Relaxed structures from a DFT study of these cases:
- Al on Zn's site with added H near the interface of amorphous HfO2 on amorphous InGaZn4O7
- Al on Zn's site near the interface of amorphous HfO2 on amorphous InGaZn4O7

They can include metastable forms and reference structures, such as a clean host or a free molecule. Learned potentials proposed many of the starting structures, and made any amorphous part.

A periodic cell (AlGa11HHf40In11O157Zn43, charge +2), relaxed in r2SCAN:
264
Lattice="11 0 0 0 11 0 0 0 26.5684" pbc="T T T"
O 4.386 8.606 0.12
O 10.943 7.111 0.541
O 2.954 6.46 0.644
In 1.501 2.498 0.86
O 6.77 8.97 0.915
O 9.72 9.492 0.867
Zn 7.34 7.113 1.119
Zn 0.163 10.779 1.062
O 6.182 5.55 1.312
Zn 5.901 1.796 1.444
Zn 2.867 8.362 1.44
O 1.294 4.463 1.48
O 1.87 9.96 1.481
O 5.175 10.979 1.525
In 7.993 10.512 1.58
O 10.876 1.565 2.022
Zn 4.428 6.004 1.96
Zn 3.332 0.046 2.169
Zn 10.179 7.924 2.177
O 7.808 1.442 2.302
O 2.643 1.85 2.489
Zn 5.546 9.146 2.518
O 5.406 3.252 2.583
O 8.916 4.123 2.662
Zn 6.942 4.364 2.686
Ga 9.313 2.358 2.762
O 8.435 7.252 2.783
O 4.246 7.799 2.855
Zn 1.479 5.169 3.227
O 3.459 5.422 3.61
O 0.127 6.51 3.647
O 7.063 9.954 3.58
Zn 0.996 1.837 3.724
In 3.748 3.215 3.747
O 10.269 9.17 3.909
O 4.017 10.566 4.016
In 9.07 5.697 4.112
Zn 5.813 0.243 4.381
O 1.733 3.521 4.449
Zn 8.218 8.661 4.422
O 9.971 1.878 4.506
O 7.116 4.876 4.614
Ga 3.645 7.059 4.575
O 2.208 8.349 4.581
Zn 10.149 10.94 4.698
Ga 0.418 7.956 4.766
O 5.051 2.062 5.035
O 1.288 0.294 5.098
Ga 2.756 10.029 5.172
Zn 6.389 3.363 5.466
O 8.29 7.191 5.673
O 5.067 7.387 5.696
Zn 1.069 4.674 5.927
O 10.074 4.953 5.861
Zn 9.584 3.061 6.096
Zn 6.545 6.146 6.062
O 8.926 10.42 6.111
O 2.388 6.08 6.286
O 6.035 10.85 6.39
O 0.108 7.94 6.578
Ga 1.205 1.337 6.651
O 7.79 2.427 6.742
Zn 5.402 8.989 6.714
Zn 4.696 1.304 6.768
Ga 7.712 0.512 6.941
O 0.469 2.975 6.941
O 5.403 4.523 6.885
O 3.316 9.489 6.889
In 9.5 6.557 7.311
Zn 10.197 9.562 7.342
O 2.881 1.136 7.409
Zn 3.743 5.292 7.453
Zn 2.024 7.654 7.534
O 0.183 0.245 7.744
O 7.699 5.498 8.005
O 6.391 8.339 8.328
In 6.643 3.637 8.406
O 5.266 2.027 8.506
Ga 2.686 10.456 8.464
Zn 0.666 3.885 8.72
O 10.715 5.577 8.747
O 7.744 0.272 8.758
O 3.554 6.88 8.834
O 9.425 8.393 8.758
O 2.633 4.141 8.89
O 1.551 9.036 8.888
Zn 3.347 2.352 9.197
Zn 4.663 8.366 9.384
Ga 0.28 0.922 9.464
Zn 5.791 0.54 9.595
In 6.765 6.458 9.579
O 4.24 10.253 9.585
O 2.084 0.772 9.844
O 10.695 2.591 9.819
In 7.733 9.348 9.795
O 5.399 4.888 10.054
In 10.966 8.929 10.26
O 7.409 3.091 10.426
In 3.35 5.497 10.422
O 10.161 10.873 10.433
Zn 8.302 1.319 10.46
Ga 10.279 5.925 10.467
O 6.078 7.997 10.827
O 8.436 6.148 10.928
O 4.092 2.106 11.051
O 0.516 7.121 11.121
O 6.909 10.973 11.099
Zn 5.605 3.333 11.354
O 8.953 8.876 11.521
In 3.398 10.984 11.506
Zn 8.416 4.276 11.616
O 10.419 4.562 11.735
Zn 10.746 2.623 11.766
O 1.645 9.821 11.946
O 2.324 4.6 12.066
O 3.716 6.888 12.106
Zn 2.106 7.976 12.106
O 9.107 1.524 12.347
Zn 9.515 10.572 12.301
Zn 2.735 2.65 12.373
Ga 5.193 7.944 12.491
Zn 8.268 7.43 12.56
O 4.752 9.728 12.631
O 1.007 1.834 12.961
Zn 0.701 5.395 12.987
Zn 6.446 10.751 12.959
O 5.163 4.001 13.167
O 6.526 7.05 13.436
O 3.68 0.925 13.466
O 8.201 4.111 13.556
Zn 3.531 5.098 13.61
O 1.306 7.21 13.729
Zn 1.146 10.879 13.659
O 6.531 1.612 13.788
Ga 8.255 2.265 13.861
O 10.313 9.728 13.934
Zn 6.485 5.087 13.973
O 9.519 6.907 14.1
Al 10.863 8.054 14.327
O 7.256 9.604 14.327
O 2.936 3.199 14.376
O 10.955 4.322 14.584
Zn 4.064 10.275 14.592
Hf 4.791 2.235 14.673
O 4.472 8.206 14.768
O 2.173 9.709 14.908
Hf 1.12 2.7 14.968
O 9.312 1.491 15.175
Hf 9.266 5.173 15.348
H 8.774 7.742 15.345
O 3.041 5.753 15.394
Hf 8.793 10.412 15.403
Hf 2.585 7.717 15.463
O 0.934 0.845 15.558
O 7.241 5.897 15.612
Hf 6.344 7.811 15.568
O 4.754 0.683 16.018
O 5.065 3.772 16.03
O 0.511 7.915 15.999
O 8.456 8.262 16.123
O 8.168 3.711 16.206
O 7.521 0.451 16.554
O 10.202 9.942 16.723
O 1.796 3.315 16.789
Hf 1.288 10.314 16.879
O 5.294 6.587 16.997
Hf 3.347 4.64 17.113
O 9.787 5.989 17.078
O 5.873 9.097 17.05
O 2.838 8.76 17.19
Hf 8.69 2.058 17.293
Hf 6.571 4.711 17.382
Hf 10.218 7.935 17.626
Hf 5.811 0.085 17.68
O 10.207 3.497 18.047
O 1.935 0.726 18.059
O 10.159 1.012 18.296
O 2.916 6.249 18.279
Hf 4.408 7.924 18.25
O 7.224 2.915 18.355
Hf 0.878 2.324 18.518
O 4.855 4.306 18.485
O 7.658 5.824 18.705
O 0.493 9.284 18.652
O 8.766 8.66 18.884
O 7.489 0.357 18.991
O 4.67 9.904 18.968
O 5.077 1.512 19.199
O 2.289 3.831 19.185
Hf 9.527 5.098 19.187
O 0.165 6.727 19.182
Hf 9.312 10.619 19.592
O 5.614 7.424 19.829
Hf 4.17 3.268 20.089
Hf 1.788 5.67 20.089
Hf 7.643 7.709 20.296
Hf 7.188 2.024 20.367
O 8.634 3.651 20.395
O 0.613 2.036 20.513
Hf 1.14 8.888 20.476
Hf 4.36 0.02 20.573
O 2.75 7.586 20.561
O 2.396 10.416 20.596
O 10.924 4.685 20.736
O 8.967 1.145 20.852
O 8.943 6.41 20.926
O 10.849 10.393 21.04
O 5.872 3.46 21.106
O 3.344 1.728 21.194
O 3.512 4.989 21.188
O 8.327 9.527 21.249
O 6.159 0.541 21.44
Hf 9.998 2.764 21.592
Hf 4.677 7.396 21.689
Hf 1.58 0.817 21.879
O 4.698 9.466 21.882
O 10.944 7.986 22.035
O 6.694 7.998 22.156
O 1.381 5.942 22.298
Hf 10.169 5.92 22.488
O 5.715 5.899 22.631
O 7.812 2.552 22.65
Hf 6.575 10.047 22.733
O 1.674 3.194 22.921
Hf 9.89 9.882 22.859
O 10.819 1.168 22.962
Hf 6.506 4.09 22.991
O 1.589 9.712 22.968
Hf 2.887 4.639 23.138
O 10.266 3.969 23.215
O 8.241 5.502 23.436
O 3.541 7.312 23.355
Hf 1.506 7.697 23.48
O 8.275 10.905 23.537
O 4.583 3.491 23.628
O 2.394 0.973 23.786
O 8.824 8.282 23.77
Hf 7.092 7.093 24.108
O 5.712 0.6 24.228
Hf 0.493 2.475 24.529
O 10.916 6.725 24.46
O 6.044 8.903 24.499
Hf 7.731 1.508 24.66
O 10.772 9.682 24.736
O 2.41 5.689 24.829
Hf 4.061 1.886 24.869
Zn 9.107 4.16 24.917
O 7.163 3.581 24.972
Hf 1.839 10.432 25.003
O 9.517 2.101 25.118
O 5.583 6.109 25.241
O 2.129 8.416 25.285
Hf 3.893 7.153 25.466
O 2.373 2.931 25.57
O 10.951 4.12 25.743
Hf 9.834 8.109 25.652
O 3.652 0.033 25.786
O 8.173 7.013 25.908
O 0.812 0.882 26.045
Hf 5.547 10.182 26.081
O 7.284 0.379 26.306
Zn 5.901 4.404 26.281
O 5.104 2.604 26.389
Hf 1.084 5.631 26.422

A periodic cell (AlGa11HHf40In11O157Zn43, charge +2), relaxed in r2SCAN:
264
Lattice="11 0 0 0 11 0 0 0 26.5684" pbc="T T T"
O 4.374 8.6 0.103
O 2.937 6.457 0.636
O 10.935 7.109 0.561
In 1.5 2.521 0.837
O 6.746 8.968 0.928
O 9.699 9.491 0.909
Zn 7.323 7.116 1.136
Zn 0.119 10.803 1.064
O 6.163 5.554 1.318
Zn 5.888 1.799 1.444
Zn 2.85 8.365 1.424
O 1.863 9.979 1.356
O 1.284 4.475 1.46
O 5.171 10.98 1.528
In 7.967 10.511 1.599
O 10.862 1.583 2.017
Zn 4.409 6.011 1.962
Zn 3.313 0.052 2.125
Zn 10.162 7.925 2.197
O 7.792 1.447 2.31
O 2.632 1.855 2.466
Zn 5.521 9.148 2.535
O 5.398 3.254 2.586
O 8.903 4.131 2.663
Zn 6.93 4.37 2.691
Ga 9.298 2.365 2.762
O 8.416 7.257 2.796
O 4.211 7.806 2.848
Zn 1.463 5.175 3.21
O 3.443 5.425 3.607
O 0.115 6.513 3.65
O 7.04 9.955 3.59
Zn 0.984 1.846 3.708
In 3.733 3.218 3.737
O 10.263 9.175 3.917
O 3.991 10.574 3.984
In 9.054 5.703 4.117
Zn 5.786 0.252 4.373
O 1.719 3.527 4.434
Zn 8.206 8.679 4.446
O 9.961 1.882 4.504
O 7.102 4.881 4.617
Ga 3.621 7.056 4.584
O 2.192 8.357 4.574
Zn 10.144 10.947 4.698
Ga 0.407 7.957 4.772
O 5.032 2.068 5.03
O 1.281 0.303 5.083
Ga 2.748 10.036 5.16
Zn 6.373 3.367 5.466
O 8.278 7.196 5.68
O 5.057 7.397 5.685
Zn 1.063 4.685 5.915
O 10.066 4.959 5.858
Zn 9.576 3.067 6.092
Zn 6.53 6.153 6.063
O 8.907 10.411 6.096
O 2.39 6.092 6.277
O 6.02 10.854 6.382
Ga 1.198 1.345 6.637
O 0.101 7.941 6.583
O 7.781 2.429 6.732
Zn 5.388 8.991 6.722
Zn 4.688 1.311 6.763
Ga 7.701 0.514 6.926
O 0.47 2.985 6.929
O 5.391 4.531 6.885
O 3.312 9.5 6.876
In 9.489 6.561 7.312
Zn 10.185 9.568 7.336
O 2.871 1.143 7.399
Zn 3.734 5.301 7.464
Zn 2.015 7.66 7.539
O 0.159 0.261 7.723
O 7.687 5.506 8.004
O 6.378 8.345 8.336
In 6.639 3.647 8.401
O 5.262 2.036 8.495
Ga 2.69 10.465 8.453
O 7.742 0.272 8.742
Zn 0.669 3.885 8.709
O 10.725 5.58 8.727
O 3.543 6.894 8.847
O 9.416 8.4 8.753
O 2.631 4.156 8.892
O 1.54 9.058 8.873
Zn 3.346 2.366 9.187
Ga 0.277 0.927 9.444
Zn 4.662 8.372 9.417
Zn 5.797 0.548 9.576
In 6.761 6.466 9.588
O 4.239 10.266 9.578
O 2.08 0.783 9.83
O 10.692 2.595 9.81
In 7.728 9.352 9.797
O 5.394 4.896 10.056
In 10.959 8.936 10.251
Zn 8.327 1.327 10.439
O 7.413 3.094 10.417
In 3.346 5.509 10.437
O 10.155 10.886 10.417
Ga 10.303 5.918 10.451
O 6.077 8 10.848
O 8.458 6.139 10.896
O 4.091 2.125 11.033
O 0.541 7.124 11.087
O 6.923 10.995 11.079
Zn 5.611 3.341 11.348
In 3.387 0.001 11.494
O 8.969 8.889 11.515
Zn 8.435 4.271 11.604
O 10.437 4.557 11.718
Zn 10.776 2.623 11.759
O 1.633 9.831 11.932
O 2.322 4.613 12.081
O 3.725 6.901 12.131
Zn 2.104 7.982 12.084
O 9.131 1.53 12.342
Zn 9.535 10.585 12.297
Zn 2.753 2.663 12.375
Zn 8.328 7.398 12.525
Ga 5.212 7.951 12.551
O 4.754 9.746 12.597
Zn 6.416 10.815 12.916
O 1.03 1.828 12.96
Zn 0.671 5.415 13.004
O 5.184 4.007 13.171
O 3.751 0.962 13.438
O 6.603 7.051 13.418
O 8.222 4.114 13.547
Zn 3.54 5.089 13.616
O 1.304 7.242 13.724
Zn 1.145 10.873 13.658
O 6.572 1.621 13.811
Ga 8.302 2.272 13.866
Zn 6.514 5.109 13.949
O 9.612 6.809 13.964
O 10.297 9.735 13.952
Al 10.817 8.044 14.34
O 7.177 9.626 14.304
O 2.955 3.205 14.383
O 10.968 4.299 14.59
Zn 4.161 10.289 14.554
Hf 4.821 2.254 14.672
O 4.58 8.178 14.706
O 2.28 9.734 14.839
Hf 1.145 2.688 14.973
O 9.325 1.501 15.203
Hf 9.291 5.234 15.305
Hf 2.674 7.727 15.33
O 3.051 5.755 15.41
Hf 8.722 10.31 15.385
Hf 6.553 7.853 15.549
O 1.025 0.824 15.557
O 7.29 5.913 15.6
O 4.784 0.685 16.01
O 5.079 3.79 16.037
O 0.546 8.033 15.978
O 8.548 8.399 16.14
O 8.184 3.756 16.199
O 7.576 0.409 16.618
O 1.815 3.309 16.801
O 10.318 10.107 16.752
Hf 1.474 10.25 16.828
O 5.373 6.564 16.992
O 5.902 9.085 17.046
Hf 3.354 4.655 17.138
O 9.836 5.987 17.062
O 2.945 8.71 17.08
Hf 8.696 2.107 17.233
Hf 6.576 4.728 17.362
H 10.222 10.932 17.429
Hf 10.219 7.934 17.573
Hf 5.81 0.066 17.689
O 1.949 0.69 18.066
O 10.211 3.435 18.072
Hf 4.476 7.897 18.196
O 10.101 0.924 18.286
O 7.216 2.877 18.328
O 2.956 6.251 18.344
Hf 0.908 2.302 18.523
O 4.864 4.298 18.494
O 0.649 9.175 18.548
O 7.683 5.836 18.704
O 8.844 8.636 18.945
O 4.629 9.894 18.945
O 7.379 0.284 19.081
O 5.05 1.513 19.205
O 2.276 3.815 19.193
Hf 9.543 5.093 19.191
O 0.141 6.684 19.188
Hf 9.17 10.599 19.719
O 5.608 7.41 19.833
Hf 4.155 3.257 20.091
Hf 1.768 5.66 20.123
Hf 7.638 7.666 20.298
Hf 7.147 2.04 20.367
O 8.621 3.647 20.387
Hf 1.103 8.876 20.439
O 0.58 1.996 20.495
Hf 4.341 0.005 20.57
O 10.915 4.657 20.749
O 2.67 7.555 20.684
O 2.376 10.385 20.653
O 8.923 1.173 20.877
O 8.927 6.374 20.95
O 10.801 10.353 21.026
O 5.853 3.468 21.112
O 3.32 1.713 21.186
O 3.477 4.947 21.227
O 8.264 9.521 21.281
O 6.116 0.559 21.47
Hf 9.992 2.777 21.592
Hf 4.666 7.372 21.695
Hf 1.563 0.815 21.909
O 4.707 9.444 21.86
O 10.939 7.944 22.026
O 6.692 7.966 22.164
O 1.354 5.878 22.34
Hf 10.144 5.923 22.528
O 5.697 5.883 22.639
O 7.788 2.558 22.667
Hf 6.573 10.034 22.723
O 1.614 3.094 22.871
Hf 9.938 9.856 22.921
O 10.785 1.146 22.968
Hf 6.477 4.078 23.016
O 1.438 9.72 23.028
O 10.244 3.96 23.229
Hf 2.824 4.545 23.155
O 3.562 7.372 23.38
O 8.226 5.488 23.473
Hf 1.526 7.672 23.452
O 8.28 10.883 23.539
O 4.556 3.458 23.621
O 2.41 0.909 23.8
O 8.859 8.246 23.77
Hf 7.087 7.092 24.122
O 5.702 0.596 24.247
Hf 0.442 2.46 24.538
O 10.932 6.731 24.481
O 6.07 8.911 24.5
Hf 7.717 1.485 24.653
O 2.414 5.68 24.808
O 10.71 9.736 24.838
Hf 4.051 1.857 24.876
Zn 9.073 4.151 24.939
O 7.131 3.559 24.993
O 9.491 2.099 25.143
Hf 1.815 10.413 25.066
O 5.582 6.101 25.245
O 2.092 8.39 25.282
O 2.346 2.951 25.506
Hf 3.887 7.139 25.463
O 10.93 4.125 25.742
Hf 9.831 8.106 25.683
O 3.645 0.03 25.818
O 8.159 7.028 25.926
O 0.799 0.915 26.057
Hf 5.545 10.176 26.087
O 7.278 0.375 26.314
Zn 5.877 4.394 26.3
O 5.051 2.61 26.409
Hf 1.071 5.646 26.399

A periodic cell (AlGa11HHf40In11O157Zn43, charge +2), relaxed in r2SCAN:
264
Lattice="11 0 0 0 11 0 0 0 26.5684" pbc="T T T"
O 4.38 8.615 0.117
O 10.941 7.119 0.547
O 2.945 6.472 0.64
In 1.495 2.513 0.849
O 6.767 8.979 0.908
O 9.713 9.501 0.876
Zn 7.33 7.12 1.116
Zn 0.152 10.791 1.056
O 6.173 5.557 1.313
Zn 5.897 1.802 1.43
Zn 2.85 8.373 1.421
O 1.295 4.476 1.473
O 1.856 9.97 1.49
O 5.167 10.986 1.526
In 7.986 10.523 1.576
Zn 4.417 6.015 1.948
O 10.869 1.578 2.02
Zn 3.324 0.057 2.16
Zn 10.172 7.934 2.174
O 7.801 1.449 2.311
O 2.636 1.861 2.482
Zn 5.539 9.16 2.502
O 5.407 3.251 2.586
O 8.911 4.132 2.657
Zn 6.937 4.37 2.68
Ga 9.307 2.367 2.757
O 8.428 7.259 2.784
O 4.241 7.814 2.843
Zn 1.477 5.179 3.217
O 3.455 5.436 3.61
O 0.122 6.514 3.649
O 7.054 9.961 3.578
Zn 0.991 1.848 3.714
In 3.743 3.223 3.737
O 10.261 9.177 3.91
O 4.008 10.582 4.015
In 9.067 5.703 4.104
Zn 5.806 0.253 4.374
O 1.73 3.53 4.446
Zn 8.206 8.662 4.408
O 9.966 1.888 4.504
O 7.112 4.882 4.611
Ga 3.654 7.082 4.551
O 2.205 8.353 4.583
Zn 10.137 10.95 4.685
Ga 0.414 7.964 4.76
O 5.046 2.075 5.036
O 1.279 0.299 5.09
Ga 2.749 10.038 5.165
Zn 6.381 3.374 5.464
O 8.276 7.2 5.673
O 5.056 7.399 5.696
Zn 1.064 4.685 5.919
O 10.067 4.962 5.857
Zn 6.534 6.157 6.045
Zn 9.577 3.069 6.09
O 8.92 10.436 6.108
O 2.374 6.08 6.316
O 6.026 10.856 6.391
Ga 1.199 1.345 6.638
O 0.102 7.95 6.572
O 7.785 2.432 6.747
Zn 5.39 8.998 6.72
Zn 4.691 1.312 6.762
Ga 7.704 0.517 6.941
O 0.464 2.981 6.937
O 5.413 4.546 6.896
O 3.305 9.501 6.886
In 9.495 6.571 7.297
Zn 10.188 9.572 7.325
O 2.875 1.153 7.401
Zn 3.747 5.307 7.466
Zn 2.025 7.661 7.527
O 0.183 0.252 7.741
O 7.719 5.496 8.025
O 6.378 8.343 8.335
In 6.654 3.636 8.403
O 5.264 2.033 8.503
Ga 2.678 10.473 8.453
Zn 0.695 3.897 8.7
O 10.729 5.588 8.727
O 7.732 0.264 8.76
O 9.441 8.412 8.758
O 2.642 4.166 8.897
O 3.561 6.902 8.864
O 1.556 9.04 8.884
Zn 3.351 2.373 9.181
Ga 0.263 0.965 9.446
Zn 4.665 8.392 9.423
Zn 5.803 0.531 9.569
In 6.731 6.456 9.567
O 4.231 10.278 9.578
O 2.068 0.789 9.827
O 10.701 2.636 9.816
In 7.739 9.334 9.798
O 5.38 4.892 10.06
In 10.985 9.011 10.244
O 7.398 3.079 10.426
In 3.341 5.524 10.446
Ga 10.181 5.818 10.418
O 10.139 10.93 10.438
Zn 8.285 1.306 10.484
O 6.104 8.001 10.843
O 8.396 6.105 10.916
O 4.067 2.139 11.043
O 0.462 7.09 10.994
O 6.895 10.954 11.104
Zn 5.597 3.342 11.353
In 3.39 0.049 11.483
O 9.009 8.852 11.497
Zn 8.375 4.244 11.666
Zn 10.722 2.6 11.769
O 10.405 4.553 11.75
O 1.614 9.85 11.898
H 0.508 7.168 11.974
O 2.313 4.617 12.075
O 3.766 6.886 12.16
Zn 9.476 10.565 12.319
O 9.093 1.515 12.371
Zn 2.722 2.668 12.379
Zn 2.449 8.249 12.373
Ga 5.273 7.931 12.544
Zn 8.314 7.401 12.553
O 4.681 9.686 12.578
O 1.004 1.826 12.953
Zn 6.382 10.776 12.957
Zn 0.694 5.254 13.095
O 5.164 3.997 13.165
O 3.732 0.91 13.448
O 6.595 7.014 13.442
O 1.208 7.224 13.524
O 8.193 4.081 13.579
Zn 3.551 5.101 13.609
Zn 1.084 10.864 13.669
O 6.543 1.605 13.815
Ga 8.28 2.243 13.926
O 10.285 9.693 13.921
Zn 6.485 5.062 14.005
O 9.573 6.783 13.973
Al 10.8 8.003 14.337
O 7.207 9.587 14.278
O 2.93 3.18 14.365
O 10.94 4.269 14.63
Zn 4.09 10.249 14.599
Hf 4.796 2.229 14.681
O 4.524 8.193 14.752
O 2.187 9.62 14.786
Hf 1.129 2.663 14.993
O 9.361 1.48 15.216
Hf 9.259 5.224 15.355
O 3.005 5.742 15.367
Hf 8.767 10.274 15.44
O 1.039 0.789 15.526
Hf 2.615 7.715 15.473
O 7.26 5.883 15.626
Hf 6.514 7.838 15.568
O 0.543 7.795 15.945
O 4.743 0.674 16.018
O 5.061 3.783 16.015
O 8.18 3.713 16.201
O 8.472 8.346 16.168
O 7.54 0.418 16.557
O 10.325 9.936 16.657
O 1.809 3.295 16.793
Hf 1.351 10.306 16.903
O 5.337 6.577 16.993
O 5.868 9.095 17.044
Hf 3.344 4.647 17.114
O 9.774 5.993 17.101
O 2.881 8.778 17.149
Hf 8.711 2.047 17.258
Hf 6.578 4.702 17.383
Hf 10.162 7.972 17.541
Hf 5.817 0.077 17.681
O 1.93 0.736 18.081
O 10.211 3.492 18.057
Hf 4.464 7.917 18.22
O 10.147 0.993 18.298
O 7.217 2.877 18.329
O 2.928 6.269 18.258
Hf 0.865 2.333 18.544
O 4.847 4.293 18.477
O 0.529 9.247 18.608
O 7.653 5.812 18.713
O 8.807 8.662 18.932
O 7.456 0.321 19.014
O 4.664 9.903 18.961
O 5.067 1.513 19.202
O 2.276 3.845 19.184
Hf 9.534 5.115 19.185
O 0.163 6.717 19.192
Hf 9.287 10.63 19.613
O 5.618 7.428 19.829
Hf 4.156 3.266 20.089
Hf 1.768 5.68 20.09
Hf 7.169 2.026 20.345
Hf 7.646 7.713 20.31
O 8.62 3.648 20.383
Hf 1.113 8.87 20.448
O 0.589 2.031 20.523
Hf 4.346 0.015 20.568
O 2.72 7.575 20.594
O 2.382 10.395 20.602
O 10.91 4.678 20.752
O 8.941 1.149 20.864
O 8.934 6.404 20.936
O 10.836 10.382 21.032
O 5.862 3.458 21.103
O 3.32 1.722 21.18
O 3.504 4.985 21.193
O 8.306 9.537 21.275
O 6.138 0.552 21.446
Hf 9.97 2.77 21.598
Hf 4.667 7.391 21.685
Hf 1.565 0.805 21.88
O 4.696 9.461 21.873
O 10.934 7.981 22.037
O 6.688 7.993 22.162
O 1.37 5.934 22.308
Hf 10.164 5.92 22.493
O 5.704 5.898 22.636
O 7.815 2.563 22.661
Hf 6.572 10.051 22.724
O 1.66 3.183 22.915
Hf 9.89 9.885 22.87
O 10.805 1.158 22.968
Hf 6.496 4.09 22.989
O 1.551 9.723 22.985
Hf 2.873 4.627 23.137
O 10.258 3.967 23.226
O 8.234 5.502 23.444
O 3.541 7.337 23.359
Hf 1.505 7.7 23.47
O 8.268 10.903 23.55
O 4.575 3.486 23.623
O 2.394 0.967 23.781
O 8.826 8.278 23.775
Hf 7.087 7.096 24.109
O 5.702 0.607 24.236
Hf 0.477 2.481 24.525
O 10.921 6.729 24.47
O 6.042 8.911 24.499
Hf 7.725 1.513 24.657
O 2.414 5.695 24.824
O 10.751 9.7 24.759
Hf 4.051 1.886 24.866
Zn 9.093 4.166 24.925
O 7.147 3.584 24.975
Hf 1.824 10.436 25.006
O 9.506 2.108 25.13
O 5.579 6.118 25.247
O 2.115 8.421 25.284
Hf 3.889 7.163 25.459
O 2.36 2.942 25.553
O 10.942 4.126 25.749
Hf 9.831 8.112 25.654
O 3.64 0.038 25.793
O 8.169 7.015 25.912
O 0.806 0.895 26.048
Hf 5.54 10.191 26.072
O 7.267 0.401 26.316
Zn 5.886 4.41 26.279
O 5.077 2.618 26.394
Hf 1.077 5.642 26.41
